Relaxed structures from a DFT study of Mg on Zr's site next to a vacancy of O in ZrO2 (P21/c)

They can include metastable forms and reference structures, such as a clean host or a free molecule. Learned potentials proposed many of the starting structures, and made any amorphous part.

A periodic cell (MgO95Zr47, charge -1, net moment 1 μB), relaxed in r2SCAN:
143
Lattice="-4.2817 -10.4501 -5.2588 4.2817 -10.4501 5.2588 -11.1779 5.2251 5.2588" pbc="T T T"
Zr -3.374 -10.228 -3.725
O -4.953 -9.108 -2.748
O -4.479 -11.794 -2.507
O -4.489 -6.576 -2.508
O -2.626 -14.791 -1.817
O -7.771 -9.564 -1.823
O -2.627 -9.576 -1.815
O -2.642 -4.374 -1.787
Zr -6.053 -10.671 -1.523
Zr -6.047 -5.443 -1.53
Zr -3.82 -13.282 -1.098
Zr -8.971 -8.057 -1.102
Zr -3.81 -8.052 -1.108
O -2.081 -17.408 -0.815
O -7.248 -12.188 -0.815
O -2.096 -12.183 -0.808
O -12.418 -6.959 -0.821
O -2.081 -6.964 -0.824
O -7.253 -6.941 -0.802
O -0.232 -19.618 -0.108
O -5.396 -14.412 -0.117
O -0.249 -14.386 -0.12
O -10.541 -9.182 -0.118
O -5.389 -9.182 -0.122
O -0.251 -9.159 -0.125
O -10.549 -3.968 -0.116
O -5.39 -3.959 -0.117
O -0.25 -3.94 -0.118
O -4.922 -11.722 0.122
O -10.081 -6.506 0.122
O -4.913 -6.491 0.114
O -3.068 -13.94 0.814
O -8.207 -8.728 0.8
O -3.065 -8.707 0.816
O -13.369 -3.489 0.817
O -8.204 -3.522 0.799
O -3.069 -3.469 0.818
Zr -1.324 -18.053 1.105
Zr -6.515 -12.849 1.106
Zr -1.336 -12.847 1.105
Zr -11.652 -7.631 1.105
Zr -6.485 -7.616 1.104
Zr -1.346 -7.591 1.088
Zr -11.635 -2.396 1.108
Zr -6.492 -2.396 1.114
Zr -1.333 -2.394 1.1
Zr -4.258 -15.454 1.53
Zr 0.935 -15.412 1.518
Zr -9.405 -10.218 1.535
Zr -4.252 -10.228 1.53
Zr 0.833 -10.192 1.533
Zr -9.404 -5.018 1.538
Zr -4.263 -4.996 1.529
Zr 0.908 -4.996 1.522
Zr -4.249 0.22 1.525
O -2.531 -16.555 1.817
O -7.683 -11.328 1.821
O -2.522 -11.327 1.818
O -12.834 -6.111 1.822
O -2.524 -6.083 1.806
O -7.682 -0.898 1.832
O -2.516 -0.871 1.807
O -7.706 -6.154 1.863
O -5.837 -14.333 2.514
O -0.677 -14.323 2.517
O -10.979 -9.114 2.509
O -5.826 -9.106 2.506
O -0.684 -9.088 2.513
O -10.985 -3.896 2.511
O -5.823 -3.876 2.516
O -0.673 -3.875 2.51
O -5.817 1.345 2.511
O -5.355 -17.016 2.749
O -10.496 -11.79 2.75
O -5.349 -11.797 2.749
O -5.351 -6.57 2.727
O -0.195 -6.565 2.744
O -10.492 -1.37 2.744
O -0.192 -11.784 2.75
O -10.506 -6.57 2.765
O -5.342 -1.341 2.754
O -8.678 -14.817 3.448
O -3.496 -14.794 3.433
O -3.498 -9.579 3.44
O 1.655 -9.59 3.412
O -8.638 -4.317 3.419
O -3.497 -4.35 3.444
O -8.624 0.903 3.437
O -8.627 -9.539 3.452
Zr -6.948 -15.903 3.733
Zr -12.063 -10.653 3.736
Zr -6.908 -10.668 3.744
Zr -1.79 -10.673 3.743
Zr -12.074 -5.453 3.734
Zr -1.771 -5.45 3.733
Zr -12.055 -0.196 3.712
Zr -6.931 -0.221 3.733
Zr -6.932 -5.485 3.78
Zr -9.834 -2.844 4.149
Zr -9.882 2.404 4.107
Zr -9.83 -13.28 4.151
Zr -4.695 -13.293 4.159
Zr 0.472 -13.282 4.15
Zr 0.476 -8.055 4.156
Zr -9.779 -8.027 4.229
Zr -4.704 -8.043 4.173
Zr -4.695 -2.845 4.166
O -8.108 -12.188 4.443
O 2.199 -12.183 4.407
O -2.932 -6.976 4.433
O -2.965 -12.189 4.451
O -8.125 -1.723 4.468
O -8.164 -6.841 4.59
O -6.224 -9.221 5.126
O -1.096 -9.187 5.14
O -6.283 -3.959 5.151
O -5.703 -6.495 5.331
O -10.933 -11.701 5.374
O -5.779 -11.743 5.382
O -0.636 -11.723 5.382
O -10.955 -6.469 5.4
O -0.618 -6.497 5.378
O -10.933 -1.252 5.372
O -5.788 -1.269 5.385
O -10.933 3.958 5.386
O -9.121 -8.671 6.128
O -3.906 -8.732 6.067
O 1.235 -8.722 6.06
O -9.065 -3.552 6.063
O -3.953 -3.506 6.078
O -9.095 1.73 6.052
Mg -7.284 -7.803 6.268
Zr -2.208 -7.619 6.36
Zr -7.358 -2.391 6.37
Zr -5.134 -10.215 6.787
Zr -5.18 -5.065 6.768
O -8.534 -11.322 7.066
O -3.411 -6.116 7.076
O -8.556 -0.889 7.084
O -6.662 -9.146 7.792
O -6.722 -3.874 7.776
O -6.354 -6.541 7.971
Zr -7.782 -5.418 9.028

A periodic cell (MgO95Zr47, charge -2), relaxed in r2SCAN:
143
Lattice="-4.2817 -10.4501 -5.2588 4.2817 -10.4501 5.2588 -11.1779 5.2251 5.2588" pbc="T T T"
Zr -3.39 -10.245 -3.777
O -4.958 -9.119 -2.758
O -4.49 -11.787 -2.493
O -4.471 -6.588 -2.52
O -2.635 -14.792 -1.811
O -7.788 -9.573 -1.806
O -2.632 -9.585 -1.813
O -2.643 -4.385 -1.803
Zr -6.056 -10.673 -1.526
Zr -6.035 -5.442 -1.533
Zr -3.825 -13.279 -1.107
Zr -8.97 -8.052 -1.103
Zr -3.808 -8.07 -1.115
O -2.093 -17.405 -0.818
O -7.248 -12.19 -0.817
O -2.097 -12.182 -0.811
O -12.383 -6.972 -0.821
O -7.234 -6.962 -0.814
O -2.079 -6.978 -0.823
O -0.218 -19.626 -0.151
O -5.394 -14.4 -0.12
O -0.253 -14.401 -0.121
O -10.54 -9.183 -0.118
O -5.396 -9.179 -0.121
O -0.231 -9.18 -0.115
O -10.535 -3.964 -0.117
O -5.4 -3.958 -0.103
O -0.243 -3.971 -0.12
O -4.924 -11.715 0.126
O -10.063 -6.496 0.12
O -4.905 -6.494 0.111
O -3.068 -13.934 0.818
O -8.22 -8.709 0.827
O -3.074 -8.714 0.818
O -13.338 -3.523 0.826
O -8.221 -3.483 0.832
O -3.073 -3.493 0.837
Zr -1.314 -18.097 1.072
Zr -6.496 -12.853 1.106
Zr -1.329 -12.84 1.107
Zr -11.655 -7.623 1.1
Zr -6.483 -7.613 1.099
Zr -1.33 -7.626 1.104
Zr -11.652 -2.401 1.096
Zr -6.484 -2.392 1.108
Zr -1.333 -2.364 1.072
Zr -4.238 -15.463 1.526
Zr 0.898 -15.455 1.522
Zr -9.403 -10.227 1.53
Zr -4.257 -10.23 1.533
Zr -9.409 -5.01 1.53
Zr -4.254 -5.001 1.527
Zr 0.902 -4.994 1.516
Zr -4.254 0.226 1.526
Zr 0.948 -10.225 1.561
O -2.509 -16.551 1.809
O -7.678 -11.324 1.811
O -2.538 -11.332 1.818
O -12.816 -6.105 1.82
O -7.671 -6.095 1.81
O -2.525 -6.102 1.808
O -7.671 -0.852 1.795
O -2.535 -0.868 1.827
O -5.818 -14.331 2.514
O -0.674 -14.338 2.506
O -10.979 -9.111 2.512
O -5.836 -9.105 2.511
O -0.722 -9.108 2.508
O -10.971 -3.881 2.517
O -5.837 -3.881 2.538
O -0.675 -3.88 2.511
O -5.83 1.354 2.513
O -10.545 -11.84 2.744
O -0.21 -11.797 2.748
O -10.496 -6.573 2.749
O -5.35 -6.574 2.738
O -0.196 -6.575 2.739
O -10.499 -1.341 2.749
O -5.323 -17.019 2.753
O -5.354 -11.798 2.754
O -5.355 -1.345 2.751
O 1.615 -9.56 3.433
O -8.669 0.887 3.444
O -8.67 -14.82 3.456
O -3.493 -14.805 3.454
O -8.672 -9.601 3.456
O -3.515 -9.586 3.453
O -8.66 -4.37 3.46
O -3.506 -4.355 3.451
Zr -6.937 -15.901 3.724
Zr -12.092 -10.675 3.733
Zr -6.931 -10.684 3.748
Zr -1.769 -10.67 3.732
Zr -6.928 -5.457 3.742
Zr -12.078 -5.445 3.738
Zr -1.765 -5.446 3.728
Zr -12.075 -0.221 3.733
Zr -6.946 -0.205 3.723
Zr -9.868 -13.321 4.134
Zr 0.479 -8.094 4.136
Zr -9.893 2.463 4.144
Zr -4.686 -13.285 4.161
Zr 0.521 -13.256 4.172
Zr -9.846 -8.058 4.165
Zr -4.701 -8.058 4.164
Zr -9.831 -2.831 4.164
Zr -4.692 -2.84 4.175
O -8.099 -12.206 4.435
O -2.957 -12.195 4.446
O -8.109 -6.987 4.42
O -2.962 -6.965 4.434
O -8.09 -1.754 4.404
O 2.203 -12.227 4.463
O -6.263 -9.197 5.145
O -1.117 -9.186 5.144
O -6.286 -3.97 5.194
O -5.795 -6.503 5.349
O -10.941 -11.7 5.371
O -5.777 -11.725 5.382
O -0.636 -11.715 5.383
O -10.946 -6.499 5.374
O -0.644 -6.476 5.379
O -10.934 -1.272 5.373
O -5.776 -1.261 5.379
O -10.873 3.893 5.445
O -9.102 -8.713 6.081
O -3.943 -8.699 6.077
O 1.208 -8.704 6.084
O -9.079 -3.457 6.084
O -3.926 -3.494 6.068
O -9.082 1.732 6.07
Zr -7.375 -7.57 6.396
Zr -2.209 -7.601 6.36
Zr -7.329 -2.383 6.369
Zr -5.133 -10.214 6.793
Zr -5.167 -5.002 6.814
O -8.556 -6.096 7.024
O -8.543 -11.325 7.064
O -3.362 -6.09 7.08
O -8.549 -0.854 7.067
O -6.718 -9.089 7.778
O -6.201 -6.528 7.985
Mg -7.89 -5.454 8.99
